Relaxed point defects in In7GaO12 (R-3)

Each is one defect in a periodic cell, named by the atoms that it adds and removes. Nearby atoms may have rearranged, and its site needn't be the most stable one. Unless it was free, the lattice is the bulk crystal's, which may come from another functional.

O in place of one In atom (Ga4In27O49, charge -5), loosely relaxed in r2SCAN:
80
Lattice="0 0 -10.5765 -9.1025 5.2553 -3.5255 9.1025 5.2553 -3.5255" pbc="T T T"
O 0.561 8.914 -16.468
In -1.363 8.725 -15.463
O -0.652 6.757 -15.029
O 2.594 7.985 -14.871
Ga -0.019 5.224 -13.98
O 3.872 4.284 -13.372
O -1.107 9.025 -13.369
O 7.477 5.227 -13.039
In 2.301 8.167 -12.775
O 0.608 3.769 -12.748
O -1.58 5.438 -12.739
In -3.718 5.738 -12.746
In 5.503 5.819 -12.725
O 0.936 6.469 -12.745
In -6.919 4.843 -12.044
In 2.269 4.905 -11.964
In -1.408 3.429 -11.937
O -5.498 6.572 -11.88
O 3.571 6.61 -11.893
In -0.867 7.334 -11.926
O -3.01 7.644 -11.853
O 2.749 2.753 -11.36
O -3.588 4.057 -11.351
O 0.754 8.838 -11.351
O 5.648 4.117 -11.271
Ga 4.566 7.867 -10.641
O -1.168 3.949 -9.987
O -7.262 5.032 -9.949
O 1.87 5.022 -9.925
O -0.757 6.954 -9.857
O 1.13 1.032 -9.574
O -4.044 6.417 -9.473
O 3.055 8.096 -9.456
In 2.28 2.803 -9.315
In -3.17 4.286 -9.283
O 5.117 6.403 -9.329
In 0.843 8.417 -9.29
In 5.937 4.382 -9.204
In -0.038 5.111 -8.651
In 3.136 6.043 -8.504
In -5.953 6.113 -8.501
In -2.363 7.508 -8.486
O 3.985 4.017 -8.377
O -5.209 4.077 -8.363
O -0.965 9.238 -8.379
O -3.109 2.395 -8.32
O 1.083 3.471 -7.857
O -2.172 5.465 -7.894
O 1.246 6.886 -7.94
O 7.207 5.373 -7.736
Ga 4.486 2.606 -7.111
O -0.084 5.25 -6.508
O 3.377 6.214 -6.367
O -5.59 6.339 -6.402
O -2.607 7.619 -6.346
O -0.799 1.808 -6.196
O 2.974 2.852 -5.834
In 0.699 3.316 -5.813
O -3.553 3.837 -5.833
O 5.483 3.818 -5.819
In 1.201 6.804 -5.77
In -2.053 5.492 -5.731
In 6.847 5.511 -5.668
In -0.014 0.085 -5.342
In -4.467 7.821 -5.315
In 4.447 7.786 -5.348
In -5.369 4.679 -4.983
In -2.342 2.294 -4.882
In 3.678 4.639 -4.864
O -7.543 4.998 -4.904
O 1.6 4.99 -4.499
O -1.044 3.959 -4.436
O 1.159 1.53 -4.256
O -3.753 6.101 -4.255
O 5.27 6.127 -4.262
Ga 9.05 5.233 -3.532
O -5.337 4.253 -2.906
O -2.759 2.351 -2.8
In 1.394 1.734 -2.184
O -0.606 1.403 -1.318

O in place of one In atom (Ga4In27O49, charge +2, atomic moments summing to 0.8 μB), loosely relaxed in r2SCAN:
80
Lattice="0 0 -10.5765 -9.1025 5.2553 -3.5255 9.1025 5.2553 -3.5255" pbc="T T T"
O 0.517 9.085 -16.342
In 4.549 7.879 -15.804
In -1.354 8.657 -15.409
O 2.671 8.09 -14.805
Ga -8.968 5.326 -14.12
O 3.76 4.371 -13.378
O -5.279 4.342 -13.347
O -1.076 8.925 -13.336
O 0.591 3.799 -12.929
O -1.567 5.439 -12.941
O 0.943 6.473 -12.843
In -3.714 5.84 -12.742
In 5.303 5.796 -12.709
In 2.312 8.171 -12.726
O 7.613 5.668 -12.632
In 0.049 10.413 -12.294
In -1.358 3.471 -12.031
In 2.18 4.928 -11.919
In -6.866 4.968 -11.933
In -0.843 7.26 -11.892
O -5.472 6.66 -11.765
O 3.556 6.658 -11.773
O -2.971 7.675 -11.813
O 2.678 2.85 -11.315
O -3.41 4.175 -11.26
O 5.722 4.179 -11.327
O 0.801 8.747 -11.25
Ga 4.452 7.906 -10.509
O -1.204 3.976 -10.016
O -7.223 5.06 -9.84
O 1.839 5.072 -9.847
O -0.767 7.003 -9.789
O 1.133 1.163 -9.441
O 5.147 6.454 -9.35
O -3.949 6.481 -9.3
O 2.994 8.082 -9.255
In 2.301 2.907 -9.205
In 5.952 4.403 -9.221
In -3.177 4.477 -9.17
In 0.836 8.404 -9.16
In -0.003 5.227 -8.729
In -5.923 6.148 -8.461
O -3.189 2.457 -8.361
In 3.158 6.072 -8.393
In -2.316 7.613 -8.387
O -1.076 1.535 -8.297
O -5.143 4.074 -8.287
O 4 4.076 -8.335
O -0.949 9.349 -8.188
O 7.286 5.582 -7.866
O 0.897 3.607 -7.732
O -1.884 5.456 -7.741
O 1.105 6.778 -7.725
Ga 4.588 2.659 -7.061
O -0.994 1.263 -7.031
O -5.702 6.394 -6.381
O 3.478 6.364 -6.31
O -2.668 7.727 -6.312
O 3.07 2.885 -5.785
O -3.64 3.89 -5.805
O 5.574 3.906 -5.84
In 0.937 3.272 -5.722
In -2.241 5.552 -5.679
In 6.93 5.575 -5.689
In 1.39 7.043 -5.666
O -0.965 3.886 -4.907
In -5.417 4.741 -4.865
In 3.756 4.73 -4.889
In -2.454 2.372 -4.826
O -7.54 5.037 -4.843
O -0.595 6.63 -4.785
O 1.566 5.079 -4.748
O 1.011 1.579 -4.378
O -3.809 6.184 -4.261
O 5.379 6.162 -4.193
Ga 0.021 5.255 -3.541
O -2.71 2.417 -2.764
In 1.389 1.79 -2.224
In 4.538 2.644 -1.775
O -0.554 1.468 -1.261

O in place of one In atom (Ga4In27O49, charge -2, atomic moments summing to 0.9 μB), loosely relaxed in r2SCAN:
80
Lattice="0 0 -10.5765 -9.1025 5.2553 -3.5255 9.1025 5.2553 -3.5255" pbc="T T T"
O 0.597 9.036 -16.401
In 4.53 7.892 -15.854
In -1.373 8.75 -15.482
O 2.663 8.066 -14.814
O -5.338 4.337 -13.405
O 3.817 4.375 -13.385
O -1.084 8.875 -13.354
O 7.487 5.28 -13.013
O 0.596 3.808 -12.904
O -1.576 5.458 -12.914
O 0.94 6.478 -12.865
In -3.737 5.807 -12.715
In 5.509 5.885 -12.694
In 2.347 8.173 -12.733
In 4.546 2.661 -12.338
In 0.043 10.409 -12.319
In 2.233 4.943 -11.967
In -6.907 4.954 -11.965
In -1.382 3.509 -11.944
In -0.846 7.266 -11.913
O -5.497 6.647 -11.771
O 3.555 6.638 -11.826
O -2.987 7.662 -11.806
O 2.67 2.834 -11.319
O -3.512 4.163 -11.299
O 5.654 4.156 -11.268
O 0.805 8.754 -11.275
Ga -4.534 7.89 -10.582
Ga 4.511 7.893 -10.586
Ga -0.025 0.106 -10.519
O -1.131 3.971 -9.986
O -7.236 5.062 -9.868
O 1.875 5.08 -9.903
O -0.748 6.984 -9.839
O 1.107 1.178 -9.434
O -3.921 6.434 -9.331
O 5.114 6.453 -9.294
O 2.997 8.091 -9.318
In 2.269 2.907 -9.209
In -3.094 4.337 -9.187
In 5.952 4.411 -9.214
In 0.839 8.425 -9.176
In 0.001 5.191 -8.785
In -5.896 6.113 -8.457
In 3.13 6.056 -8.424
In -2.309 7.572 -8.423
O -3.135 2.457 -8.262
O -5.19 4.113 -8.288
O 4.002 4.058 -8.332
O -0.953 9.289 -8.342
O 7.284 5.535 -7.827
O 1.097 6.793 -7.767
O 1.119 3.805 -7.664
O -1.851 5.467 -7.728
O -1.058 0.842 -7.027
O -0.966 2.106 -6.5
O -5.69 6.401 -6.367
O 3.454 6.349 -6.341
O -2.707 7.666 -6.338
O -3.644 3.916 -5.782
O 5.538 3.891 -5.841
O 3.069 2.851 -5.746
In 0.913 3.245 -5.712
In -2.242 5.58 -5.673
In 6.904 5.574 -5.682
In 1.377 7.025 -5.692
In -5.445 4.739 -4.902
In 3.754 4.733 -4.876
In -2.445 2.389 -4.85
O -0.952 4.003 -4.793
O -7.577 5.06 -4.826
O -0.596 6.687 -4.785
O 1.574 5.072 -4.731
O 1.031 1.55 -4.34
O -3.816 6.19 -4.228
O 5.331 6.191 -4.25
Ga -0.004 5.254 -3.538
O -2.696 2.446 -2.79
In 1.368 1.781 -2.2
O -0.586 1.476 -1.29

O in place of one In atom (Ga4In27O49, charge -4, atomic moments summing to 0.9 μB), loosely relaxed in r2SCAN:
80
Lattice="0 0 -10.5765 -9.1025 5.2553 -3.5255 9.1025 5.2553 -3.5255" pbc="T T T"
O 0.577 8.941 -16.464
In -1.357 8.713 -15.483
O 2.603 7.99 -14.869
Ga 9.045 5.273 -14.083
Ga -0.003 5.231 -13.999
O 3.877 4.287 -13.367
O -1.105 8.967 -13.386
O 7.475 5.23 -13.026
O 0.605 3.775 -12.763
O -1.575 5.462 -12.79
In -3.725 5.751 -12.755
O 0.927 6.475 -12.76
In 2.303 8.165 -12.775
In 5.5 5.822 -12.721
In -1.415 3.445 -11.964
In -6.918 4.858 -12.03
In 2.264 4.906 -11.965
O -5.506 6.588 -11.866
O 3.558 6.605 -11.871
In -0.873 7.329 -11.917
O -3.028 7.645 -11.84
O -3.576 4.083 -11.357
O 2.748 2.771 -11.348
O 5.651 4.11 -11.269
O 0.757 8.829 -11.341
Ga 4.562 7.874 -10.647
O -1.178 3.978 -10.019
O -7.265 5.03 -9.937
O 1.853 4.996 -9.889
O -0.771 6.981 -9.855
O 1.11 1.092 -9.51
O -4.039 6.422 -9.435
O 3.051 8.115 -9.446
In 2.303 2.834 -9.295
In -3.167 4.296 -9.278
O 5.109 6.397 -9.339
In 0.836 8.462 -9.273
In 5.919 4.366 -9.208
In -0.055 5.165 -8.741
In -5.956 6.1 -8.486
In 3.141 6.084 -8.506
In -2.369 7.535 -8.471
O 3.944 4.026 -8.351
O -5.203 4.076 -8.362
O -0.972 9.258 -8.368
O -3.113 2.403 -8.328
O 0.866 3.339 -7.873
O -2.098 5.473 -7.885
O 1.218 6.899 -7.946
O 7.188 5.348 -7.743
Ga 4.489 2.603 -7.095
O 0.096 5.094 -6.581
O 3.385 6.235 -6.375
O -5.6 6.339 -6.39
O -2.608 7.603 -6.346
O -0.797 1.77 -6.176
O 2.944 2.849 -5.845
O -3.549 3.832 -5.841
O 5.466 3.823 -5.814
In -2.046 5.457 -5.759
In 1.269 6.819 -5.784
In 0.726 3.218 -5.713
In 6.847 5.52 -5.669
In -0.026 0.041 -5.338
In -4.468 7.822 -5.314
In 4.461 7.805 -5.34
In -5.361 4.687 -4.971
In -2.351 2.276 -4.892
In 3.684 4.648 -4.859
O -7.544 5.024 -4.849
O -0.605 6.696 -4.613
O -1.032 3.967 -4.481
O 1.62 4.995 -4.49
O -3.74 6.099 -4.264
O 5.272 6.137 -4.263
O 1.15 1.502 -4.235
O -5.341 4.269 -2.896
O -2.751 2.358 -2.813
In 1.395 1.742 -2.164
O -0.609 1.421 -1.306

Ga in place of one O atom (Ga5In28O47, charge +3), loosely relaxed in r2SCAN:
80
Lattice="0 0 -10.5765 -9.1025 5.2553 -3.5255 9.1025 5.2553 -3.5255" pbc="T T T"
O 0.574 9.059 -16.33
In -1.379 8.663 -15.419
O 2.669 8.078 -14.79
O 3.743 4.348 -13.379
O -5.346 4.351 -13.376
O -1.108 8.949 -13.328
O -1.565 5.507 -12.98
O 0.562 3.796 -12.894
O 0.974 6.458 -12.84
In -3.739 5.827 -12.749
In 5.291 5.753 -12.733
In 2.342 8.175 -12.718
O 7.521 5.555 -12.453
In -4.565 2.649 -12.275
In 0.003 10.461 -12.269
In -1.411 3.606 -12.047
In -6.844 4.944 -11.878
In 2.199 4.939 -11.904
In -0.824 7.271 -11.91
O -5.497 6.671 -11.768
O 3.616 6.665 -11.774
O -2.984 7.613 -11.742
O -0.608 1.515 -11.518
O 2.664 2.842 -11.3
O -3.474 4.204 -11.292
O 0.806 8.76 -11.292
O 5.644 4.149 -11.225
Ga -4.528 7.87 -10.516
O -1.107 4.024 -10.019
O 1.893 5.042 -9.796
O -7.248 5.079 -9.817
O -0.752 7.011 -9.812
O 1.13 1.148 -9.471
O 5.368 6.43 -9.497
O -3.972 6.473 -9.261
O 3.06 8.051 -9.297
In -0.649 2.204 -9.246
In 2.436 2.941 -9.203
In -3.169 4.49 -9.216
In 0.871 8.383 -9.235
In 5.95 4.287 -9.103
In 0.028 5.299 -8.727
In -5.944 6.126 -8.414
In 3.207 6.114 -8.404
In -2.318 7.6 -8.38
O -2.863 2.433 -8.284
O -5.097 4.072 -8.308
O 4.008 4.108 -8.246
O -0.935 9.308 -8.225
O 0.659 3.371 -7.841
O -1.864 5.464 -7.75
O 7.249 5.504 -7.698
O 1.145 6.799 -7.739
Ga -1.902 1.198 -7.121
Ga 0.195 10.364 -7.092
Ga -4.573 2.696 -7.049
O -5.705 6.38 -6.347
O 3.508 6.375 -6.327
O -2.674 7.726 -6.303
O 3.01 2.861 -5.807
O -3.6 3.856 -5.768
O 5.541 3.88 -5.781
In 0.913 3.232 -5.733
In -2.227 5.561 -5.681
In 1.414 7.038 -5.67
In 6.906 5.573 -5.579
O -0.927 3.927 -4.865
In -5.398 4.728 -4.883
In 3.736 4.718 -4.896
O -7.551 5.023 -4.903
O 1.569 5.053 -4.795
O -0.569 6.657 -4.8
In -2.383 2.39 -4.711
O 0.998 1.583 -4.306
O -3.799 6.17 -4.258
O 5.344 6.177 -4.186
Ga 0.043 5.265 -3.559
O -2.67 2.425 -2.697
In 1.362 1.801 -2.171
In 4.539 2.632 -1.765

Ga in place of one O atom (Ga5In28O47, charge +5), loosely relaxed in r2SCAN:
80
Lattice="0 0 -10.5765 -9.1025 5.2553 -3.5255 9.1025 5.2553 -3.5255" pbc="T T T"
O 0.62 9.025 -16.367
In 4.521 7.887 -15.77
In -1.328 8.754 -15.419
O 2.65 8.052 -14.776
O 5.353 6.199 -14.723
Ga 0.161 5.38 -14.025
O -5.336 4.319 -13.381
O 3.772 4.354 -13.387
O -1.063 9.01 -13.337
O 0.584 3.801 -12.96
O -1.548 5.491 -13.049
O 7.567 5.383 -12.919
In 5.412 5.715 -12.682
In -3.74 5.814 -12.741
O 1.005 6.46 -12.718
In 2.363 8.155 -12.709
In 0.053 10.395 -12.186
In -1.366 3.594 -12.064
In -6.857 4.913 -11.883
In 2.255 4.899 -11.893
In -0.856 7.291 -11.894
O 3.677 6.615 -11.789
O -2.974 7.637 -11.803
O -5.478 6.616 -11.728
O 2.685 2.804 -11.374
O -3.446 4.205 -11.35
O 5.685 4.089 -11.286
O 0.812 8.693 -11.255
Ga 4.486 7.858 -10.557
Ga -4.493 7.895 -10.543
O -1.147 3.93 -9.995
O 1.871 4.873 -9.759
O -7.245 5.063 -9.802
O -0.808 6.932 -9.795
O 1.122 1.188 -9.411
O 5.138 6.396 -9.364
In 2.536 2.819 -9.309
In -3.23 4.481 -9.324
O -3.92 6.477 -9.259
O 3.044 8.059 -9.277
In -0.768 2.04 -9.234
In 5.962 4.351 -9.206
In 0.875 8.347 -9.204
In 0.019 5.242 -8.81
In 3.188 6.045 -8.382
In -5.907 6.094 -8.428
In -2.317 7.632 -8.396
O -5.066 4.017 -8.326
O 4.005 4.036 -8.287
O -0.913 9.268 -8.336
O -2.721 2.479 -8.14
O 7.267 5.529 -7.78
O 1.127 6.7 -7.765
O 0.117 3.255 -7.576
O -1.864 5.288 -7.62
Ga 0.115 10.334 -7.099
Ga -1.712 3.54 -6.966
O -5.689 6.329 -6.367
O 3.491 6.35 -6.309
O -2.622 7.688 -6.32
O -3.515 3.839 -5.868
O 3.052 2.856 -5.794
O 5.554 3.907 -5.804
In 1.428 7.023 -5.706
In 1.004 3.189 -5.599
In 6.921 5.581 -5.565
In -2.26 5.732 -5.463
O -1.075 3.625 -5.175
In -5.444 4.708 -4.884
In 3.771 4.738 -4.874
O -7.568 5.01 -4.862
O 1.538 5.047 -4.767
O -0.534 6.665 -4.735
In -2.641 2.229 -4.638
O 1.023 1.53 -4.285
O -3.889 6.17 -4.238
O -2.682 2.401 -2.649
In 1.351 1.759 -2.169
In 4.539 2.626 -1.854
O -0.568 1.522 -1.029

Ga in place of one O atom (Ga5In28O47, charge +4, atomic moments summing to 0.7 μB), loosely relaxed in r2SCAN:
80
Lattice="0 0 -10.5765 -9.1025 5.2553 -3.5255 9.1025 5.2553 -3.5255" pbc="T T T"
O 0.625 9.026 -16.358
In 4.529 7.885 -15.78
In -1.33 8.75 -15.42
O 2.659 8.049 -14.777
O 5.354 6.198 -14.724
Ga 0.157 5.374 -14.035
O -5.34 4.319 -13.379
O 3.77 4.354 -13.382
O -1.07 9.001 -13.34
O -1.552 5.497 -13.054
O 0.585 3.801 -12.957
O 7.561 5.375 -12.934
In 5.406 5.722 -12.676
In -3.746 5.819 -12.742
O 0.998 6.46 -12.72
In 2.355 8.158 -12.709
In 0.043 10.409 -12.211
In -1.37 3.596 -12.067
In -6.859 4.913 -11.879
In 2.252 4.902 -11.892
In -0.855 7.297 -11.894
O 3.665 6.62 -11.79
O -2.981 7.634 -11.798
O -5.487 6.615 -11.723
O 2.682 2.804 -11.367
O -3.447 4.203 -11.358
O 5.679 4.09 -11.285
O 0.804 8.707 -11.263
Ga 4.486 7.859 -10.557
Ga -4.497 7.891 -10.539
O -1.144 3.93 -9.998
O 1.877 4.888 -9.761
O -7.242 5.061 -9.801
O -0.805 6.93 -9.795
O 1.117 1.184 -9.412
O 5.141 6.393 -9.37
In 2.519 2.825 -9.302
In -3.232 4.483 -9.332
O -3.92 6.474 -9.258
O 3.043 8.067 -9.279
In -0.774 2.033 -9.24
In 5.957 4.347 -9.206
In 0.871 8.355 -9.214
In 0.022 5.243 -8.803
In -5.908 6.093 -8.423
In 3.193 6.053 -8.386
In -2.316 7.623 -8.392
O -5.072 4.022 -8.319
O 3.997 4.035 -8.28
O -0.911 9.263 -8.331
O -2.743 2.483 -8.169
O 7.258 5.493 -7.761
O 1.127 6.713 -7.766
O 0.136 3.268 -7.594
O -1.869 5.271 -7.619
Ga 0.119 10.333 -7.093
Ga -1.704 3.512 -6.954
O -5.681 6.33 -6.364
O 3.496 6.351 -6.314
O -2.621 7.683 -6.316
O -3.513 3.835 -5.864
O 3.055 2.854 -5.788
O 5.552 3.899 -5.794
In 1.432 7.025 -5.705
In 1.003 3.185 -5.603
In 6.919 5.572 -5.565
In -2.256 5.725 -5.451
O -1.062 3.69 -5.149
In -5.437 4.711 -4.883
In 3.772 4.737 -4.87
O -7.566 5.01 -4.862
O 1.551 5.046 -4.769
In -2.595 2.211 -4.65
O -0.524 6.674 -4.739
O 1.028 1.529 -4.279
O -3.889 6.176 -4.232
O -2.675 2.397 -2.662
In 1.358 1.756 -2.166
In 4.54 2.625 -1.847
O -0.569 1.522 -1.026

In in place of one O atom (Ga4In29O47, charge +3), loosely relaxed in r2SCAN:
80
Lattice="0 0 -10.5765 -9.1025 5.2553 -3.5255 9.1025 5.2553 -3.5255" pbc="T T T"
O 0.595 9.042 -16.316
In -1.36 8.631 -15.44
O 2.675 8.082 -14.782
O -5.354 4.356 -13.38
O 3.749 4.351 -13.369
O -1.105 9.003 -13.333
O -1.574 5.528 -13.008
O 0.572 3.809 -12.884
O 0.976 6.465 -12.852
In -3.754 5.831 -12.753
In 5.304 5.773 -12.768
O 7.572 5.483 -12.715
In 2.359 8.17 -12.714
In 4.547 2.648 -12.332
In -4.576 2.657 -12.282
In -1.419 3.634 -12.079
In 0.065 10.422 -12.148
In -6.859 4.948 -11.873
In 2.2 4.951 -11.893
In -0.823 7.259 -11.904
O -5.509 6.665 -11.766
O 3.624 6.658 -11.764
O -2.984 7.611 -11.746
O -0.614 1.547 -11.559
O 2.682 2.855 -11.281
O -3.478 4.209 -11.306
O 0.821 8.707 -11.267
O 5.712 4.214 -11.229
Ga -4.541 7.86 -10.514
O -1.105 4.084 -10.059
O 1.892 5.048 -9.784
O -7.238 5.072 -9.79
O -0.757 7.009 -9.807
O 1.101 1.167 -9.462
O 5.298 6.435 -9.419
In -0.69 2.244 -9.343
O -3.973 6.47 -9.263
O 3.049 8.073 -9.296
In 2.408 2.939 -9.189
In -3.17 4.487 -9.227
In 0.868 8.38 -9.2
In 5.917 4.284 -9.069
In 0.025 5.306 -8.719
O -2.86 2.408 -8.38
In -5.926 6.128 -8.393
In 3.21 6.127 -8.4
In -2.322 7.593 -8.389
O -5.09 4.068 -8.299
O -0.943 9.304 -8.253
O 3.983 4.095 -8.227
O 0.623 3.367 -7.842
O -1.87 5.455 -7.75
O 7.251 5.507 -7.704
O 1.145 6.796 -7.729
In -1.687 1.059 -7.086
Ga 0.133 10.361 -7.057
Ga -4.565 2.681 -7.043
O -5.698 6.385 -6.328
O 3.501 6.373 -6.322
O -2.68 7.718 -6.306
O 3.001 2.851 -5.803
O -3.601 3.863 -5.783
O 5.533 3.875 -5.789
In 0.905 3.219 -5.729
In -2.232 5.561 -5.683
In 1.428 7.03 -5.663
In 6.892 5.574 -5.583
O -0.935 3.923 -4.851
In -5.415 4.736 -4.885
In 3.729 4.71 -4.894
O -7.578 5.034 -4.874
O 1.567 5.041 -4.799
O -0.562 6.645 -4.813
In -2.426 2.411 -4.693
O 1.021 1.588 -4.269
O -3.798 6.182 -4.257
O 5.326 6.178 -4.213
Ga 0.051 5.259 -3.562
O -2.684 2.424 -2.69
In 1.372 1.809 -2.136

In in place of one O atom (Ga4In29O47, charge +5), loosely relaxed in r2SCAN:
80
Lattice="0 0 -10.5765 -9.1025 5.2553 -3.5255 9.1025 5.2553 -3.5255" pbc="T T T"
O 0.637 9.053 -16.349
In -1.364 8.726 -15.457
O 2.658 8.016 -14.812
Ga -0.046 5.372 -14.133
O -5.321 4.324 -13.424
O 3.775 4.296 -13.449
O -1.113 8.958 -13.404
O 7.605 5.503 -12.943
O -1.579 5.577 -12.928
In 5.402 5.808 -12.797
In -3.774 5.888 -12.816
O 0.954 6.344 -12.791
In 2.31 8.166 -12.746
O 0.411 3.43 -12.589
In -0.027 10.469 -12.366
In -1.641 3.681 -12.102
In 2.378 4.988 -11.988
In -6.81 4.876 -11.944
In -0.85 7.355 -11.921
O -2.991 7.686 -11.868
O 3.613 6.654 -11.828
O -5.472 6.584 -11.723
O 2.739 2.81 -11.399
O 5.681 4.196 -11.371
O -3.533 4.219 -11.318
O 0.763 8.763 -11.334
In 0.858 3.011 -10.551
Ga -4.328 7.854 -10.536
O -1.052 3.622 -10.004
O -7.276 5.043 -9.921
O 1.782 4.849 -9.824
O -0.798 7.031 -9.818
O 5.102 6.443 -9.373
O 2.975 8.151 -9.352
O 0.923 1.334 -9.326
In 5.923 4.413 -9.286
O -3.934 6.429 -9.32
In 0.842 8.49 -9.256
In -3.238 4.389 -9.221
In -0.052 5.349 -8.743
In -5.922 6.078 -8.589
O -3.03 2.424 -8.355
In 3.193 6.181 -8.426
In -2.308 7.55 -8.366
O -0.948 9.455 -8.353
In -0.982 2.007 -8.277
In 2.404 2.982 -8.253
O -5.172 4.052 -8.34
O 4.08 4.166 -8.172
O -1.915 5.376 -7.795
O 7.191 5.407 -7.783
O 1.13 6.831 -7.802
O 0.525 3.581 -7.655
Ga -4.558 2.648 -7.074
Ga 0.046 10.342 -6.967
O -5.508 6.305 -6.473
O 3.421 6.326 -6.328
O -2.581 7.68 -6.332
O -0.833 1.708 -6.245
O 2.902 2.855 -6.031
O -3.575 3.828 -5.819
In 6.724 5.458 -5.756
O 5.479 3.777 -5.692
In -2.221 5.524 -5.693
In 1.395 6.984 -5.696
In 0.699 3.187 -5.551
In -4.466 7.885 -5.362
In 4.509 7.852 -5.271
In -2.397 2.284 -4.862
In -5.357 4.706 -4.927
In 3.646 4.669 -4.934
O -7.647 5.222 -4.778
O -0.559 6.699 -4.837
O 1.509 4.978 -4.686
O -1.031 4.017 -4.598
O 1.141 1.486 -4.346
O 5.306 6.139 -4.274
O -3.79 6.167 -4.301
O -2.633 2.31 -2.733
In 1.675 1.716 -2.414

In in place of one O atom (Ga4In29O47, charge +4, atomic moments summing to 0.7 μB), loosely relaxed in r2SCAN:
80
Lattice="0 0 -10.5765 -9.1025 5.2553 -3.5255 9.1025 5.2553 -3.5255" pbc="T T T"
O 0.606 9.044 -16.335
In -1.339 8.605 -15.497
O 2.685 8.094 -14.785
O -5.345 4.363 -13.386
O 3.747 4.354 -13.38
O -1.114 9.179 -13.402
O -1.565 5.516 -13
O 0.575 3.814 -12.88
O 0.971 6.477 -12.863
In -3.742 5.817 -12.761
In 5.259 5.795 -12.823
O 7.563 5.465 -12.748
In 2.363 8.171 -12.723
In -4.569 2.665 -12.298
In 4.546 2.659 -12.334
In 0.111 10.429 -12.1
In -1.404 3.619 -12.046
In -6.85 4.949 -11.874
In 2.193 4.954 -11.889
In -0.81 7.236 -11.888
O -5.492 6.666 -11.774
O 3.617 6.66 -11.761
O -2.952 7.601 -11.754
O -0.603 1.544 -11.555
O 2.694 2.863 -11.279
O -3.469 4.205 -11.301
O 0.803 8.683 -11.273
O 5.725 4.286 -11.202
In 7.209 6.049 -10.649
Ga -4.548 7.837 -10.508
O -1.112 4.046 -10.022
O 1.88 5.04 -9.777
O -7.237 5.085 -9.784
O -0.753 6.996 -9.801
O 1.096 1.164 -9.448
O 5.32 6.438 -9.407
O -3.964 6.471 -9.263
O 3.05 8.065 -9.294
In -0.697 2.226 -9.249
In 2.398 2.93 -9.191
In -3.163 4.487 -9.224
In 0.869 8.371 -9.191
In 5.87 4.258 -8.985
In 0.016 5.293 -8.706
In -5.908 6.129 -8.385
In 3.182 6.126 -8.394
In -2.319 7.6 -8.399
O -2.849 2.37 -8.322
O -5.08 4.062 -8.309
O -0.941 9.308 -8.266
O 3.948 4.09 -8.201
O 0.619 3.347 -7.813
O 7.275 5.555 -7.759
O -1.879 5.463 -7.748
O 1.134 6.787 -7.721
Ga 0.138 10.376 -7.07
Ga -4.572 2.686 -7.039
O -5.699 6.391 -6.325
O 3.505 6.38 -6.33
O -2.692 7.733 -6.313
O 3.019 2.849 -5.787
O -3.611 3.873 -5.785
O 5.557 3.888 -5.841
In 0.933 3.242 -5.716
In -2.238 5.566 -5.69
In 1.438 7.033 -5.659
In 6.915 5.589 -5.596
O -0.931 3.917 -4.88
In -5.419 4.746 -4.885
In 3.745 4.713 -4.916
O -7.576 5.034 -4.888
O 1.578 5.053 -4.788
O -0.563 6.64 -4.809
In -2.439 2.452 -4.69
O 1.022 1.609 -4.269
O -3.789 6.201 -4.259
O 5.329 6.179 -4.246
Ga 0.051 5.254 -3.559
O -2.667 2.426 -2.689
In 1.375 1.818 -2.127
